Relaxed structures from a DFT study of Se on N's site at the perfect basal screw dislocation in GaN (P63mc)

They can include metastable forms and reference structures, such as a clean host or a free molecule. Learned potentials proposed many of the starting structures, and made any amorphous part.

The defect in the dipole's cell (Ga288N287Se, charge +1), relaxed in r2SCAN:
576
Lattice="16.6421 -15.5336 1.5917 16.5744 15.5336 -1.592 0 0 12.7345" pbc="T T T"
N 23.268 7.447 -0.693
Ga 10.372 8.067 -0.629
N 12.212 7.445 -0.471
Ga 21.431 8.099 -0.521
N 21.437 10.048 -0.496
Ga 12.221 10.665 -0.482
N 21.416 4.905 -0.417
Ga 12.222 5.495 -0.416
N 17.74 7.461 -0.409
Ga 15.9 8.092 -0.398
N 15.903 10.041 -0.396
Ga 17.742 10.683 -0.395
Ga 21.355 2.977 -0.274
N 15.906 4.865 -0.316
Ga 17.738 5.513 -0.328
N 17.739 12.632 -0.318
Ga 15.903 13.266 -0.289
N 12.204 2.263 -0.186
N 17.725 2.275 -0.144
Ga 15.889 2.916 -0.149
N 15.923 -0.318 0.134
N 21.361 -0.327 0.133
Ga 17.746 0.329 0.108
Ga 12.237 0.318 0.179
N 3.863 2.275 0.211
Ga 29.756 2.921 0.196
N 17.766 -2.902 0.322
Ga 15.924 -2.268 0.296
N 25.995 2.256 0.347
N 12.244 -2.916 0.387
Ga 21.447 -2.289 0.401
N 10.428 -0.322 0.377
Ga 10.411 -2.266 0.531
Ga 23.282 -4.918 0.621
N 23.273 -2.966 0.593
Ga 7.61 2.902 0.561
N 7.613 4.854 0.613
Ga 26.046 5.504 0.62
N 10.403 -5.494 0.651
N 27.024 -5.514 0.938
Ga 6.701 -4.843 0.936
Ga 24.2 8.095 0.877
N 6.691 -2.89 0.964
Ga 24.205 2.898 1.01
N 24.215 4.847 0.97
Ga 9.444 5.485 0.967
N 9.433 7.443 0.956
Ga 27.038 -2.263 1.092
N 20.5 7.474 1.088
Ga 13.138 8.082 1.128
N 13.141 10.033 1.118
Ga 20.506 10.683 1.113
N 28.864 -2.918 1.217
Ga 4.856 -2.268 1.177
N 9.392 2.249 1.243
N 13.149 4.857 1.199
Ga 20.493 5.533 1.185
N 14.978 7.453 1.194
Ga 18.66 8.102 1.176
N 18.665 10.05 1.188
Ga 14.981 10.674 1.197
N 27.118 -0.306 1.263
Ga 6.646 0.351 1.319
N 18.665 4.874 1.269
Ga 14.982 5.502 1.263
N 14.982 12.624 1.288
Ga 18.663 13.268 1.283
N 4.841 -0.318 1.395
Ga 28.925 0.325 1.417
N 20.482 2.284 1.373
Ga 13.134 2.911 1.396
Ga 18.643 2.925 1.427
N 32.547 -0.318 1.467
Ga 1.159 0.328 1.488
N 14.968 2.27 1.456
N 15.009 -13.262 1.73
N 18.693 -0.311 1.724
Ga 14.993 0.323 1.707
Ga 20.517 0.35 1.736
Ga 18.683 -12.614 1.756
N 13.172 -0.322 1.785
N 28.825 2.271 1.784
Ga 4.796 2.924 1.843
N 18.695 -10.664 1.914
Ga 15.019 -10.027 1.922
N 15.005 -2.908 1.903
Ga 18.689 -2.264 1.904
Se 24.3 -0.295 1.869
Ga 27.008 2.948 1.919
N 13.181 -10.669 1.986
Ga 20.532 -10.031 2.001
N 15.007 -8.078 1.992
Ga 18.691 -7.441 2.008
N 18.695 -5.488 1.997
Ga 15.006 -4.857 1.991
N 20.535 -2.897 2.008
Ga 13.167 -2.27 1.952
Ga 9.444 0.32 1.96
N 6.592 2.243 2.026
N 20.527 -8.083 2.095
Ga 13.169 -7.441 2.058
N 13.169 -5.495 2.072
Ga 20.532 -4.86 2.07
N 9.462 -8.084 2.23
N 9.462 -2.902 2.164
N 27 4.872 2.169
Ga 6.663 5.484 2.195
Ga 24.236 -7.461 2.302
N 24.242 -5.487 2.273
Ga 9.471 -4.85 2.255
Ga 24.244 -2.622 2.25
N 7.633 -5.488 2.505
Ga 26.12 -4.922 2.535
Ga 7.64 -2.253 2.546
N 23.271 7.449 2.491
N 26.11 -2.969 2.634
N 10.389 4.85 2.599
Ga 23.273 5.501 2.573
Ga 10.373 8.062 2.57
N 12.214 7.444 2.714
Ga 21.433 8.1 2.666
N 21.438 10.049 2.689
Ga 12.222 10.659 2.709
N 3.924 -2.9 2.768
Ga 29.791 -2.274 2.838
N 7.688 -0.31 2.759
N 23.198 2.277 2.79
Ga 10.377 2.905 2.832
N 21.429 4.892 2.77
Ga 12.223 5.493 2.768
N 17.74 7.46 2.774
Ga 15.899 8.091 2.786
N 15.903 10.041 2.787
Ga 17.742 10.682 2.79
Ga 21.393 2.95 2.935
N 15.905 4.865 2.868
Ga 17.738 5.512 2.855
N 17.739 12.632 2.867
Ga 15.903 13.265 2.897
N 29.807 -0.321 3.019
Ga 3.906 0.339 3.035
Ga 26.343 0.435 2.955
N 12.203 2.263 2.997
N 17.723 2.276 3.038
Ga 15.888 2.916 3.033
N 2.083 -0.316 3.055
Ga 31.634 0.324 3.081
N 17.761 -13.26 3.326
Ga 15.933 -12.616 3.336
N 15.924 -0.318 3.314
Ga 17.747 0.33 3.286
N 21.427 -0.31 3.414
Ga 12.236 0.318 3.362
N 3.863 2.274 3.395
Ga 29.758 2.921 3.387
N 15.938 -10.667 3.501
Ga 17.774 -10.026 3.511
N 17.766 -2.903 3.5
Ga 15.924 -2.268 3.478
N 21.463 -10.659 3.595
Ga 12.262 -10.02 3.601
N 17.769 -8.076 3.593
Ga 15.93 -7.441 3.584
N 15.93 -5.492 3.584
Ga 17.767 -4.855 3.579
N 12.244 -2.916 3.57
Ga 21.458 -2.271 3.606
N 10.428 -0.322 3.56
N 26.065 2.296 3.551
N 12.241 -8.076 3.658
Ga 21.454 -7.462 3.701
N 21.452 -5.509 3.68
Ga 12.243 -4.861 3.669
Ga 10.411 -2.266 3.714
Ga 23.159 0.467 3.741
Ga 7.609 2.901 3.745
Ga 10.401 -7.441 3.806
N 10.403 -5.493 3.833
N 7.612 4.852 3.796
Ga 26.069 5.513 3.811
N 23.301 -8.091 3.874
Ga 23.289 -4.918 3.874
N 23.277 -2.957 3.855
N 27.026 -5.521 4.15
Ga 6.701 -4.842 4.12
N 6.691 -2.89 4.148
N 9.434 7.432 4.145
Ga 24.204 8.094 4.061
Ga 24.259 2.955 4.202
N 24.238 4.882 4.159
Ga 9.445 5.479 4.154
Ga 27.035 -2.291 4.278
N 20.501 7.467 4.271
Ga 13.138 8.082 4.314
N 13.143 10.032 4.306
Ga 20.506 10.684 4.297
N 28.864 -2.924 4.403
Ga 4.856 -2.269 4.36
N 9.392 2.249 4.426
N 13.147 4.858 4.384
Ga 14.981 5.503 4.447
Ga 20.497 5.523 4.366
N 14.978 7.453 4.378
Ga 18.661 8.099 4.36
N 18.666 10.047 4.372
Ga 14.982 10.672 4.383
N 27.103 -0.34 4.508
Ga 6.646 0.351 4.503
N 18.663 4.876 4.453
N 14.982 12.622 4.473
Ga 18.663 13.268 4.467
N 4.84 -0.319 4.578
N 14.966 2.271 4.638
N 20.457 2.276 4.56
Ga 13.132 2.911 4.58
Ga 18.634 2.928 4.61
N 32.548 -0.319 4.657
Ga 1.16 0.328 4.673
Ga 28.918 0.32 4.651
N 15.011 -13.261 4.915
Ga 18.683 -12.613 4.94
N 18.656 -0.321 4.913
Ga 14.992 0.322 4.888
Ga 20.458 0.341 4.942
N 13.171 -0.322 4.968
N 28.838 2.264 4.978
Ga 4.796 2.923 5.027
N 18.696 -10.663 5.097
Ga 15.019 -10.027 5.107
N 15.005 -2.909 5.085
Ga 13.167 -2.271 5.135
Ga 18.679 -2.272 5.088
Ga 9.444 0.32 5.143
N 13.181 -10.669 5.171
Ga 20.533 -10.028 5.186
N 15.007 -8.079 5.176
Ga 13.169 -7.441 5.243
Ga 18.69 -7.442 5.192
N 18.69 -5.491 5.181
Ga 15.006 -4.857 5.174
N 20.522 -2.905 5.19
N 24.297 -0.322 5.243
N 6.591 2.243 5.21
Ga 27.026 2.933 5.154
N 20.529 -8.079 5.282
N 13.169 -5.495 5.256
Ga 20.527 -4.861 5.256
N 9.462 -2.903 5.347
N 9.47 -8.078 5.414
Ga 9.472 -4.851 5.439
Ga 24.25 -2.276 5.429
N 27.006 4.865 5.366
Ga 6.662 5.481 5.38
Ga 24.239 -7.47 5.495
N 24.248 -5.515 5.47
N 7.635 -5.489 5.689
Ga 26.084 -4.872 5.719
Ga 7.641 -2.253 5.729
N 23.269 7.453 5.675
Ga 10.368 8.076 5.749
N 26.07 -2.914 5.817
N 10.389 4.848 5.785
Ga 23.27 5.507 5.759
Ga 21.431 8.101 5.848
N 7.688 -0.31 5.943
N 23.194 2.216 5.897
N 12.208 7.449 5.898
N 21.437 10.049 5.872
Ga 12.214 10.663 5.891
N 3.925 -2.899 5.952
Ga 29.791 -2.28 6.027
Ga 10.377 2.905 6.017
N 21.434 4.877 5.951
Ga 12.22 5.497 5.952
Ga 17.736 5.513 6.038
N 17.739 7.46 5.958
Ga 15.899 8.092 5.97
N 15.904 10.041 5.973
Ga 17.742 10.681 5.974
Ga 26.064 0.326 6.069
Ga 21.398 2.929 6.105
N 15.903 4.866 6.052
N 17.739 12.631 6.051
Ga 15.903 13.264 6.081
N 2.083 -0.316 6.24
N 29.814 -0.331 6.218
Ga 3.907 0.339 6.219
N 12.202 2.262 6.181
N 17.715 2.275 6.222
Ga 15.883 2.918 6.217
Ga 31.635 0.322 6.272
N 17.763 -13.259 6.511
Ga 15.934 -12.617 6.523
N 15.911 -0.319 6.5
Ga 12.235 0.318 6.544
Ga 17.73 0.33 6.475
N 21.438 -0.324 6.563
N 3.863 2.274 6.579
Ga 29.763 2.917 6.58
N 15.938 -10.668 6.686
Ga 17.774 -10.026 6.695
N 17.759 -2.907 6.686
Ga 15.919 -2.269 6.663
N 10.426 -0.323 6.743
Ga 23.25 0.33 6.69
N 26.007 2.253 6.716
N 21.462 -10.66 6.778
Ga 12.265 -10.022 6.791
N 12.242 -8.077 6.843
N 17.768 -8.077 6.777
Ga 15.929 -7.442 6.768
N 15.928 -5.493 6.768
Ga 17.764 -4.857 6.764
N 12.243 -2.916 6.753
Ga 21.451 -2.281 6.783
Ga 21.462 -7.45 6.885
N 21.465 -5.494 6.861
Ga 12.243 -4.861 6.854
Ga 10.411 -2.266 6.897
Ga 7.611 2.9 6.929
Ga 10.402 -7.441 6.995
N 10.403 -5.493 7.018
Ga 23.303 -4.862 7.029
N 23.29 -2.904 6.999
N 7.614 4.85 6.98
Ga 26.054 5.501 6.995
N 23.299 -8.098 7.061
Ga 24.203 8.097 7.245
N 27.015 -5.502 7.321
Ga 6.702 -4.842 7.303
N 6.692 -2.89 7.332
N 24.22 4.851 7.332
Ga 9.444 5.486 7.335
N 9.431 7.441 7.326
Ga 24.216 2.908 7.359
Ga 4.857 -2.268 7.544
Ga 27.027 -2.273 7.455
Ga 20.497 5.518 7.543
N 20.501 7.463 7.452
Ga 13.136 8.085 7.496
Ga 18.662 8.099 7.542
N 13.14 10.034 7.487
Ga 20.507 10.684 7.48
N 28.855 -2.921 7.587
N 27.048 -0.326 7.632
N 9.393 2.247 7.611
N 13.146 4.86 7.567
N 18.663 4.875 7.635
Ga 14.979 5.504 7.63
N 14.976 7.454 7.561
N 18.667 10.047 7.556
Ga 14.979 10.674 7.565
Ga 18.664 13.268 7.649
Ga 6.647 0.35 7.686
N 20.459 2.274 7.733
N 14.977 12.624 7.656
N 4.842 -0.318 7.761
N 32.55 -0.321 7.843
Ga 28.863 0.318 7.809
N 14.961 2.271 7.822
Ga 13.129 2.913 7.763
Ga 18.634 2.926 7.788
Ga 1.16 0.328 7.858
N 15.015 -13.264 8.103
Ga 18.684 -12.613 8.124
N 18.666 -0.318 8.086
Ga 14.982 0.323 8.071
Ga 20.481 0.339 8.091
N 13.164 -0.324 8.152
N 28.816 2.264 8.153
Ga 4.797 2.923 8.209
N 18.697 -10.663 8.281
Ga 15.02 -10.028 8.292
N 15.001 -2.911 8.269
Ga 13.164 -2.271 8.319
Ga 18.679 -2.271 8.269
N 24.307 -0.327 8.345
Ga 9.445 0.319 8.327
Ga 26.991 2.911 8.316
N 13.185 -10.672 8.359
Ga 20.533 -10.025 8.367
N 15.007 -8.08 8.36
Ga 13.169 -7.443 8.429
Ga 18.691 -7.443 8.375
N 13.167 -5.497 8.441
N 18.692 -5.492 8.363
Ga 15.004 -4.859 8.358
Ga 20.53 -4.863 8.436
N 20.519 -2.908 8.372
N 6.592 2.242 8.394
N 20.531 -8.076 8.462
N 9.463 -2.902 8.531
N 26.995 4.852 8.545
N 9.464 -8.085 8.599
N 24.243 -5.498 8.639
Ga 9.472 -4.85 8.623
Ga 24.246 -2.274 8.598
Ga 6.662 5.481 8.56
Ga 24.236 -7.456 8.671
N 7.635 -5.487 8.873
Ga 26.081 -4.863 8.899
Ga 7.641 -2.253 8.914
Ga 23.267 5.502 8.933
N 23.268 7.45 8.855
Ga 10.367 8.081 8.93
N 26.068 -2.907 9
N 10.389 4.848 8.965
Ga 21.431 8.1 9.028
N 3.926 -2.899 9.135
N 7.688 -0.311 9.127
N 23.191 2.245 9.072
N 21.428 4.881 9.134
Ga 12.219 5.499 9.135
N 12.207 7.451 9.081
N 17.739 7.461 9.141
N 21.437 10.049 9.055
Ga 12.214 10.666 9.073
Ga 29.784 -2.274 9.206
Ga 26.056 0.315 9.226
Ga 10.377 2.905 9.2
N 15.902 4.867 9.234
Ga 17.735 5.513 9.219
Ga 15.899 8.092 9.153
N 15.904 10.042 9.153
Ga 17.742 10.682 9.156
N 17.74 12.631 9.233
Ga 21.39 2.935 9.28
Ga 15.904 13.265 9.261
N 2.087 -0.316 9.422
N 29.792 -0.324 9.38
Ga 3.909 0.339 9.402
Ga 31.619 0.322 9.447
N 12.203 2.262 9.366
N 17.712 2.275 9.4
Ga 15.881 2.918 9.398
Ga 17.722 0.329 9.642
N 17.763 -13.26 9.696
Ga 15.935 -12.617 9.709
N 15.905 -0.32 9.678
N 21.425 -0.32 9.726
Ga 12.236 0.318 9.73
Ga 23.231 0.352 9.727
Ga 15.918 -2.27 9.844
N 3.864 2.275 9.763
Ga 29.749 2.915 9.755
N 15.939 -10.669 9.871
Ga 17.775 -10.027 9.879
Ga 17.763 -4.859 9.944
N 12.243 -2.916 9.939
N 17.757 -2.909 9.866
N 10.427 -0.322 9.929
N 25.998 2.247 9.899
N 21.463 -10.66 9.959
Ga 12.255 -10.03 9.972
N 12.238 -8.082 10.026
N 17.768 -8.077 9.96
Ga 15.928 -7.443 9.952
N 15.927 -5.494 9.951
N 21.465 -5.497 10.043
Ga 12.242 -4.862 10.038
Ga 21.449 -2.279 9.959
Ga 21.462 -7.452 10.067
Ga 10.411 -2.266 10.082
Ga 7.61 2.901 10.113
N 23.299 -8.098 10.238
Ga 10.4 -7.443 10.176
N 10.403 -5.495 10.202
Ga 23.302 -4.86 10.202
N 23.287 -2.901 10.174
N 7.613 4.852 10.163
Ga 26.054 5.504 10.173
Ga 24.201 8.092 10.428
N 27.013 -5.496 10.504
Ga 6.701 -4.843 10.487
N 6.692 -2.89 10.516
Ga 24.219 2.933 10.519
N 24.22 4.868 10.511
Ga 9.445 5.481 10.517
N 9.433 7.434 10.504
Ga 27.025 -2.272 10.637
N 20.5 7.471 10.634
Ga 4.857 -2.268 10.728
N 13.148 4.859 10.749
Ga 20.491 5.529 10.721
N 14.978 7.454 10.745
Ga 13.138 8.084 10.679
Ga 18.659 8.101 10.726
N 13.144 10.035 10.667
N 18.665 10.049 10.739
Ga 14.983 10.674 10.747
Ga 20.506 10.683 10.664
N 28.854 -2.918 10.771
N 27.046 -0.323 10.808
N 9.393 2.249 10.794
N 18.659 4.877 10.817
Ga 14.981 5.504 10.814
N 14.982 12.623 10.837
Ga 18.663 13.269 10.833
N 4.842 -0.318 10.946
Ga 6.648 0.351 10.87
N 20.451 2.28 10.912
Ga 13.133 2.912 10.948
N 32.551 -0.319 11.014
Ga 1.161 0.328 11.036
Ga 28.864 0.319 10.984
N 14.967 2.271 11.008
Ga 18.624 2.931 10.968
Ga 20.427 0.342 11.234
N 15.005 -13.263 11.283
Ga 18.685 -12.613 11.308
N 13.171 -0.322 11.337
N 18.636 -0.325 11.256
Ga 14.992 0.322 11.259
N 28.811 2.264 11.337
Ga 18.674 -2.275 11.449
N 24.292 -0.304 11.448
Ga 4.797 2.924 11.393
N 13.179 -10.673 11.54
N 18.697 -10.663 11.465
Ga 15.016 -10.029 11.474
Ga 20.533 -10.028 11.549
N 15.006 -8.08 11.544
N 18.687 -5.493 11.546
Ga 15.005 -4.858 11.542
N 15.005 -2.909 11.455
N 20.515 -2.912 11.549
Ga 13.166 -2.27 11.504
Ga 9.445 0.32 11.511
Ga 26.987 2.917 11.488
N 20.528 -8.08 11.642
Ga 13.167 -7.444 11.611
Ga 18.689 -7.444 11.558
N 13.169 -5.497 11.624
Ga 20.524 -4.867 11.613
N 6.592 2.243 11.578
N 9.463 -2.903 11.715
N 26.992 4.855 11.726
Ga 6.663 5.484 11.745
N 9.465 -8.083 11.781
Ga 24.24 -7.469 11.845
N 24.249 -5.514 11.806
Ga 9.471 -4.852 11.806
Ga 24.237 -2.26 11.77
N 7.634 -5.49 12.056
Ga 26.079 -4.857 12.081
Ga 7.641 -2.253 12.097
Ga 23.268 5.497 12.121
N 26.061 -2.892 12.19
N 23.173 2.336 12.228
N 10.39 4.85 12.15
N 3.925 -2.9 12.319
N 7.689 -0.31 12.311
Ga 29.791 -2.275 12.384
Ga 26.073 0.339 12.395
Ga 10.378 2.906 12.384
N 29.817 -0.324 12.544
N 2.084 -0.315 12.604
Ga 3.907 0.34 12.586
Ga 31.636 0.324 12.621
Ga 23.046 0.471 12.61
N 17.761 -13.26 12.877
Ga 15.933 -12.616 12.886
N 15.938 -10.668 13.052
N 21.463 -10.658 13.144
Ga 17.774 -10.026 13.062
N 17.769 -8.076 13.144
Ga 15.929 -7.441 13.134
N 15.931 -5.492 13.136
Ga 17.767 -4.855 13.131
Ga 12.253 -10.027 13.153
N 12.238 -8.081 13.21
N 21.445 -5.513 13.225
Ga 12.242 -4.861 13.221
Ga 21.453 -7.464 13.25
N 23.3 -8.09 13.422
Ga 10.399 -7.442 13.359
